Relaxed structures from a DFT study of EtNH2 adsorbed on Ru(0001), with a full layer of H in fcc hollows

They can include metastable forms and reference structures, such as a clean host or a free molecule. Learned potentials proposed many of the starting structures, and made any amorphous part.

A slab (C2H23NRu64), relaxed in r2SCAN+rVV10 with the first 32 atoms held:
90
Lattice="10.788 0 0 -5.394 9.3427 0 0 0 28" pbc="T T F"
Ru 0 1.557 5
Ru 2.697 1.557 5
Ru 5.394 1.557 5
Ru 8.091 1.557 5
Ru -1.349 3.893 5
Ru 1.349 3.893 5
Ru 4.045 3.893 5
Ru 6.743 3.893 5
Ru -2.697 6.229 5
Ru 0 6.229 5
Ru 2.697 6.229 5
Ru 5.394 6.229 5
Ru -4.045 8.564 5
Ru -1.349 8.564 5
Ru 1.349 8.564 5
Ru 4.045 8.564 5
Ru 1.349 0.779 7.126
Ru 4.045 0.779 7.126
Ru 6.743 0.779 7.126
Ru 9.44 0.779 7.126
Ru 0 3.114 7.126
Ru 2.697 3.114 7.126
Ru 5.394 3.114 7.126
Ru 8.091 3.114 7.126
Ru -1.349 5.45 7.126
Ru 1.349 5.45 7.126
Ru 4.045 5.45 7.126
Ru 6.743 5.45 7.126
Ru -2.697 7.786 7.126
Ru 0 7.786 7.126
Ru 2.697 7.786 7.126
Ru 5.394 7.786 7.126
Ru 0.012 1.551 9.248
Ru 5.395 1.555 9.224
Ru 8.098 1.556 9.224
Ru -1.345 3.887 9.222
Ru 1.354 3.888 9.232
Ru 4.051 3.889 9.222
Ru 6.748 3.89 9.239
Ru -2.695 6.229 9.224
Ru 0.005 6.225 9.228
Ru 2.703 6.225 9.229
Ru 5.4 6.226 9.223
Ru -1.345 8.563 9.233
Ru 1.354 8.562 9.227
Ru 4.052 8.562 9.232
Ru 2.696 1.55 9.252
Ru -4.04 8.569 9.253
Ru 4.069 0.776 11.333
Ru 6.746 0.779 11.327
Ru 9.431 0.775 11.334
Ru -0.003 3.121 11.333
Ru 2.719 3.123 11.335
Ru 5.4 3.11 11.33
Ru 8.101 3.109 11.331
Ru -1.347 5.446 11.326
Ru 4.052 5.446 11.332
Ru 6.748 5.446 11.331
Ru 1.356 5.452 11.331
Ru -2.683 7.765 11.327
Ru 0.012 7.78 11.333
Ru 2.7 7.778 11.332
Ru 5.396 7.764 11.334
Ru 1.353 0.771 11.461
H 1.365 2.555 12.332
H 5.246 9.247 12.328
H -2.577 9.279 12.318
H 8.091 0.001 12.368
H -1.31 2.316 12.389
H 4.021 2.314 12.389
H 6.754 2.336 12.368
H -2.692 4.664 12.369
H -0.005 4.671 12.365
H 2.717 4.67 12.372
H 5.409 4.665 12.368
H -4.04 7.022 12.375
H -1.322 6.988 12.365
H 1.356 7.003 12.375
H 4.051 6.989 12.372
H 0.015 9.333 12.375
N 1.269 0.891 13.888
H 0.474 1.516 13.976
H 2.096 1.425 14.141
H -2.444 8.067 14.243
H 5.855 8.346 14.276
C -4.286 9.068 14.784
C -2.955 8.437 15.132
H -2.296 9.155 15.629
H 0.591 0.04 15.697
H -3.107 7.595 15.807

A slab (C2H23NRu64), relaxed in r2SCAN+rVV10 with the first 32 atoms held:
90
Lattice="10.788 0 0 -5.394 9.3427 0 0 0 28" pbc="T T F"
Ru 0 1.557 5
Ru 2.697 1.557 5
Ru 5.394 1.557 5
Ru 8.091 1.557 5
Ru -1.349 3.893 5
Ru 1.349 3.893 5
Ru 4.045 3.893 5
Ru 6.743 3.893 5
Ru -2.697 6.229 5
Ru 0 6.229 5
Ru 2.697 6.229 5
Ru 5.394 6.229 5
Ru -4.045 8.564 5
Ru -1.349 8.564 5
Ru 1.349 8.564 5
Ru 4.045 8.564 5
Ru 1.349 0.779 7.126
Ru 4.045 0.779 7.126
Ru 6.743 0.779 7.126
Ru 9.44 0.779 7.126
Ru 0 3.114 7.126
Ru 2.697 3.114 7.126
Ru 5.394 3.114 7.126
Ru 8.091 3.114 7.126
Ru -1.349 5.45 7.126
Ru 1.349 5.45 7.126
Ru 4.045 5.45 7.126
Ru 6.743 5.45 7.126
Ru -2.697 7.786 7.126
Ru 0 7.786 7.126
Ru 2.697 7.786 7.126
Ru 5.394 7.786 7.126
Ru 2.7 1.555 9.233
Ru 5.4 1.555 9.229
Ru 8.098 1.556 9.232
Ru -1.338 3.887 9.249
Ru 4.048 3.892 9.223
Ru 6.749 3.893 9.222
Ru -2.692 6.223 9.225
Ru 0.005 6.224 9.232
Ru 2.701 6.224 9.225
Ru 5.399 6.227 9.239
Ru -4.043 8.564 9.224
Ru -1.344 8.562 9.228
Ru 1.355 8.562 9.229
Ru 4.053 8.562 9.221
Ru 0.006 1.563 9.251
Ru 1.347 3.886 9.254
Ru 1.364 0.762 11.333
Ru 4.057 0.773 11.333
Ru 6.745 0.771 11.331
Ru 9.441 0.758 11.335
Ru 2.719 3.113 11.33
Ru 5.399 3.115 11.328
Ru 8.083 3.116 11.334
Ru 4.052 5.447 11.331
Ru 6.752 5.445 11.331
Ru -1.351 5.46 11.334
Ru 1.369 5.462 11.33
Ru -2.693 7.78 11.327
Ru 0.006 7.787 11.332
Ru 2.704 7.781 11.331
Ru 5.4 7.783 11.33
Ru 0.011 3.113 11.46
H 1.5 2.249 12.327
H 9.25 2.22 12.332
H 0.005 4.806 12.32
H 0.006 0.034 12.387
H 4.069 2.329 12.37
H 6.739 2.34 12.365
H -2.662 4.651 12.39
H 2.687 4.657 12.375
H 5.404 4.672 12.369
H -4.04 6.997 12.368
H -1.344 7.007 12.372
H 1.364 7.02 12.368
H 4.058 6.997 12.37
H -2.683 9.331 12.371
H 0.007 9.338 12.374
H 2.709 9.327 12.372
N -0.058 2.984 13.888
H -0.187 1.981 13.976
H -0.942 3.42 14.138
H 1.974 3.275 14.276
H 0.909 5.543 14.258
C 1.022 3.447 14.786
C 0.866 4.909 15.144
H -0.087 5.092 15.648
H 1.024 2.835 15.694
H 1.667 5.216 15.817

A slab (C2H23NRu64), relaxed in r2SCAN+rVV10 with the first 32 atoms held:
90
Lattice="10.788 0 0 -5.394 9.3427 0 0 0 28" pbc="T T F"
Ru 0 1.557 5
Ru 2.697 1.557 5
Ru 5.394 1.557 5
Ru 8.091 1.557 5
Ru -1.349 3.893 5
Ru 1.349 3.893 5
Ru 4.045 3.893 5
Ru 6.743 3.893 5
Ru -2.697 6.229 5
Ru 0 6.229 5
Ru 2.697 6.229 5
Ru 5.394 6.229 5
Ru -4.045 8.564 5
Ru -1.349 8.564 5
Ru 1.349 8.564 5
Ru 4.045 8.564 5
Ru 1.349 0.779 7.126
Ru 4.045 0.779 7.126
Ru 6.743 0.779 7.126
Ru 9.44 0.779 7.126
Ru 0 3.114 7.126
Ru 2.697 3.114 7.126
Ru 5.394 3.114 7.126
Ru 8.091 3.114 7.126
Ru -1.349 5.45 7.126
Ru 1.349 5.45 7.126
Ru 4.045 5.45 7.126
Ru 6.743 5.45 7.126
Ru -2.697 7.786 7.126
Ru 0 7.786 7.126
Ru 2.697 7.786 7.126
Ru 5.394 7.786 7.126
Ru 0.005 1.556 9.236
Ru 2.702 1.554 9.233
Ru 5.399 1.555 9.231
Ru 8.096 1.554 9.232
Ru -1.344 3.89 9.233
Ru 1.353 3.89 9.235
Ru 4.05 3.891 9.23
Ru 6.748 3.891 9.231
Ru -2.692 6.226 9.231
Ru 0.005 6.226 9.233
Ru 2.702 6.225 9.231
Ru 5.399 6.226 9.234
Ru -4.041 8.561 9.232
Ru -1.344 8.561 9.233
Ru 1.353 8.561 9.232
Ru 4.051 8.562 9.23
Ru 1.357 0.773 11.34
Ru 4.053 0.774 11.337
Ru 6.749 0.775 11.336
Ru 9.444 0.773 11.337
Ru 0.007 3.111 11.342
Ru 2.708 3.113 11.336
Ru 5.402 3.111 11.336
Ru 8.097 3.111 11.337
Ru -1.342 5.447 11.337
Ru 1.356 5.447 11.338
Ru 4.053 5.446 11.336
Ru 6.75 5.445 11.337
Ru -2.69 7.781 11.337
Ru 0.008 7.782 11.337
Ru 2.705 7.781 11.336
Ru 5.401 7.781 11.337
H 1.382 2.328 12.352
H 4.054 2.329 12.374
H 6.753 2.331 12.373
H 9.43 2.322 12.36
H -2.683 4.663 12.376
H 0.009 4.689 12.369
H 2.701 4.661 12.377
H 5.405 4.666 12.373
H -4.037 7.003 12.374
H -1.34 7.001 12.372
H 1.36 7.002 12.374
H 4.057 7.001 12.374
H -2.677 9.331 12.373
H 0.009 9.338 12.374
H 2.703 9.334 12.372
H 5.396 9.338 12.369
H 0.128 2.888 14.033
H 1.006 0.578 14.402
H 9.378 0.981 14.599
H 2.134 1.71 14.759
N 1.229 1.344 15.031
C 0.196 2.361 15.01
C 9.633 1.756 15.329
H 8.847 2.513 15.294
H 0.456 3.13 15.744
H 9.639 1.296 16.319

A slab (C2H23NRu64), relaxed in r2SCAN+rVV10 with the first 32 atoms held:
90
Lattice="10.788 0 0 -5.394 9.3427 0 0 0 28" pbc="T T F"
Ru 0 1.557 5
Ru 2.697 1.557 5
Ru 5.394 1.557 5
Ru 8.091 1.557 5
Ru -1.349 3.893 5
Ru 1.349 3.893 5
Ru 4.045 3.893 5
Ru 6.743 3.893 5
Ru -2.697 6.229 5
Ru 0 6.229 5
Ru 2.697 6.229 5
Ru 5.394 6.229 5
Ru -4.045 8.564 5
Ru -1.349 8.564 5
Ru 1.349 8.564 5
Ru 4.045 8.564 5
Ru 1.349 0.779 7.126
Ru 4.045 0.779 7.126
Ru 6.743 0.779 7.126
Ru 9.44 0.779 7.126
Ru 0 3.114 7.126
Ru 2.697 3.114 7.126
Ru 5.394 3.114 7.126
Ru 8.091 3.114 7.126
Ru -1.349 5.45 7.126
Ru 1.349 5.45 7.126
Ru 4.045 5.45 7.126
Ru 6.743 5.45 7.126
Ru -2.697 7.786 7.126
Ru 0 7.786 7.126
Ru 2.697 7.786 7.126
Ru 5.394 7.786 7.126
Ru 0.002 1.553 9.226
Ru 2.705 1.555 9.226
Ru 5.399 1.553 9.233
Ru 8.095 1.554 9.235
Ru -1.345 3.891 9.233
Ru 1.355 3.892 9.226
Ru 4.053 3.889 9.227
Ru 6.747 3.888 9.239
Ru -2.692 6.226 9.239
Ru 0.005 6.228 9.234
Ru 2.701 6.226 9.235
Ru 5.397 6.227 9.239
Ru -4.039 8.561 9.232
Ru -1.342 8.56 9.233
Ru 1.354 8.562 9.236
Ru 4.05 8.561 9.235
Ru 1.358 0.786 11.302
Ru 4.042 0.781 11.342
Ru 6.749 0.772 11.343
Ru 9.463 0.783 11.345
Ru 0.02 3.107 11.307
Ru 2.685 3.1 11.312
Ru 5.404 3.114 11.339
Ru 8.097 3.115 11.338
Ru -1.346 5.442 11.338
Ru 1.357 5.431 11.341
Ru 4.056 5.443 11.338
Ru 6.75 5.446 11.341
Ru -2.692 7.777 11.339
Ru 0.009 7.782 11.342
Ru 2.704 7.782 11.342
Ru 5.404 7.776 11.338
H 0.024 0.021 12.381
H 2.693 0.015 12.37
H 8.109 -0.001 12.375
H -1.306 2.328 12.379
H 4.024 2.328 12.367
H 6.75 2.328 12.378
H 0.023 4.639 12.377
H 2.691 4.638 12.373
H -2.684 4.664 12.385
H 5.398 4.659 12.385
H -4.033 7.003 12.383
H -1.335 7.002 12.378
H 1.359 6.995 12.374
H 4.053 6.998 12.378
H 0.002 9.341 12.378
H 1.47 2.449 13.347
H 0.606 1.366 14.227
N 1.227 2.17 14.358
H 3.558 3.562 14.443
H 3.008 1.123 14.527
H 0.691 2.94 14.758
C 2.459 1.842 15.138
C 3.268 3.094 15.385
H 4.179 2.836 15.926
H 2.712 3.821 15.982
H 2.146 1.358 16.063

A slab (C2H23NRu64), relaxed in rev-vdW-DF2 with the first 32 atoms held:
90
Lattice="10.8452 0 0 -5.4226 9.3922 0 0 0 28.1484" pbc="T T F"
Ru 0 1.565 5.027
Ru 2.711 1.565 5.027
Ru 5.423 1.565 5.027
Ru 8.134 1.565 5.027
Ru -1.356 3.914 5.027
Ru 1.356 3.914 5.027
Ru 4.066 3.914 5.027
Ru 6.779 3.914 5.027
Ru -2.711 6.262 5.027
Ru 0 6.262 5.027
Ru 2.711 6.262 5.027
Ru 5.423 6.262 5.027
Ru -4.066 8.609 5.027
Ru -1.356 8.609 5.027
Ru 1.356 8.609 5.027
Ru 4.066 8.609 5.027
Ru 1.356 0.783 7.164
Ru 4.066 0.783 7.164
Ru 6.779 0.783 7.164
Ru 9.49 0.783 7.164
Ru 0 3.131 7.164
Ru 2.711 3.131 7.164
Ru 5.423 3.131 7.164
Ru 8.134 3.131 7.164
Ru -1.356 5.479 7.164
Ru 1.356 5.479 7.164
Ru 4.066 5.479 7.164
Ru 6.779 5.479 7.164
Ru -2.711 7.827 7.164
Ru 0 7.827 7.164
Ru 2.711 7.827 7.164
Ru 5.423 7.827 7.164
Ru 0.011 1.559 9.298
Ru 2.709 1.559 9.3
Ru 5.425 1.565 9.271
Ru 8.141 1.565 9.272
Ru -1.351 3.909 9.272
Ru 1.361 3.909 9.28
Ru 4.071 3.91 9.273
Ru 6.782 3.912 9.286
Ru -2.71 6.26 9.271
Ru 0.004 6.259 9.277
Ru 2.717 6.258 9.277
Ru 5.428 6.26 9.273
Ru -4.063 8.615 9.3
Ru -1.352 8.608 9.28
Ru 1.361 8.608 9.277
Ru 4.074 8.607 9.28
Ru 4.088 0.782 11.389
Ru 6.784 0.784 11.386
Ru 9.48 0.78 11.389
Ru -0.002 3.141 11.389
Ru 2.727 3.143 11.396
Ru 5.428 3.128 11.389
Ru 8.141 3.127 11.39
Ru -1.353 5.474 11.386
Ru 1.363 5.481 11.391
Ru 4.073 5.476 11.391
Ru 6.784 5.477 11.389
Ru -2.7 7.81 11.389
Ru 0.011 7.821 11.39
Ru 2.713 7.821 11.391
Ru 5.421 7.809 11.397
Ru 1.358 0.782 11.511
H 8.127 0 12.434
H -1.338 2.338 12.436
H 6.791 2.349 12.437
H 1.365 2.523 12.403
H -2.705 4.686 12.437
H -0.003 4.703 12.434
H 2.727 4.696 12.442
H 5.436 4.689 12.436
H -1.344 7.028 12.436
H 1.363 7.041 12.441
H 4.075 7.031 12.442
H -2.513 9.278 12.402
H 5.277 9.299 12.405
H 0.02 9.391 12.436
H 4.043 2.326 12.453
H -4.06 7.077 12.453
N 1.442 0.739 13.916
H 2.355 1.164 14.116
H -3.898 9.129 14.123
H 10.278 0.887 14.47
H 0.318 2.415 14.457
C 0.39 1.355 14.748
C 0.656 1.216 16.242
H 0.711 0.159 16.541
H 1.602 1.702 16.525
H -0.152 1.69 16.818

A slab (C2H23NRu64), relaxed in vdW-DF2 with the first 32 atoms held:
90
Lattice="11.1785 0 0 -5.5893 9.6809 0 0 0 29.0136" pbc="T T F"
Ru 0 1.613 5.181
Ru 2.795 1.613 5.181
Ru 5.589 1.613 5.181
Ru 8.384 1.613 5.181
Ru -1.398 4.034 5.181
Ru 1.398 4.034 5.181
Ru 4.191 4.034 5.181
Ru 6.987 4.034 5.181
Ru -2.795 6.455 5.181
Ru 0 6.455 5.181
Ru 2.795 6.455 5.181
Ru 5.589 6.455 5.181
Ru -4.191 8.874 5.181
Ru -1.398 8.874 5.181
Ru 1.398 8.874 5.181
Ru 4.191 8.874 5.181
Ru 1.398 0.807 7.384
Ru 4.191 0.807 7.384
Ru 6.987 0.807 7.384
Ru 9.782 0.807 7.384
Ru 0 3.227 7.384
Ru 2.795 3.227 7.384
Ru 5.589 3.227 7.384
Ru 8.384 3.227 7.384
Ru -1.398 5.647 7.384
Ru 1.398 5.647 7.384
Ru 4.191 5.647 7.384
Ru 6.987 5.647 7.384
Ru -2.795 8.068 7.384
Ru 0 8.068 7.384
Ru 2.795 8.068 7.384
Ru 5.589 8.068 7.384
Ru 0.013 1.606 9.585
Ru 2.792 1.606 9.587
Ru 5.592 1.613 9.555
Ru 8.391 1.612 9.557
Ru -1.393 4.028 9.557
Ru 1.404 4.029 9.566
Ru 4.197 4.029 9.558
Ru 6.991 4.031 9.571
Ru -2.792 6.452 9.555
Ru 0.005 6.451 9.562
Ru 2.801 6.45 9.562
Ru 5.596 6.452 9.557
Ru -4.187 8.88 9.587
Ru -1.393 8.872 9.566
Ru 1.403 8.872 9.562
Ru 4.2 8.871 9.566
Ru 4.216 0.807 11.74
Ru 6.991 0.807 11.738
Ru 9.771 0.805 11.74
Ru -0.003 3.237 11.741
Ru 2.812 3.238 11.747
Ru 5.592 3.222 11.74
Ru 8.394 3.221 11.741
Ru -1.395 5.643 11.738
Ru 1.404 5.648 11.741
Ru 4.198 5.644 11.742
Ru 6.992 5.648 11.74
Ru -2.783 8.046 11.739
Ru 5.588 8.046 11.747
Ru 0.011 8.061 11.741
Ru 2.797 8.061 11.741
Ru 1.399 0.805 11.857
H 1.403 2.58 12.733
H -2.637 9.59 12.72
H 5.455 9.596 12.731
H 8.375 0 12.764
H -1.379 2.41 12.773
H 4.169 2.401 12.785
H 6.996 2.423 12.764
H -0.005 4.848 12.764
H 2.807 4.843 12.772
H 5.601 4.834 12.763
H 8.386 4.831 12.764
H -1.386 7.247 12.767
H 4.196 7.248 12.772
H -4.186 7.29 12.785
H 1.403 7.258 12.77
H 0.018 9.678 12.767
N 1.487 0.753 14.454
H 2.383 1.197 14.656
H -3.995 9.44 14.654
H 10.65 0.854 15.009
H 0.314 2.397 15.008
C 0.405 1.346 15.292
C 0.652 1.21 16.803
H 0.728 0.161 17.097
H 1.575 1.717 17.097
H -0.173 1.659 17.362
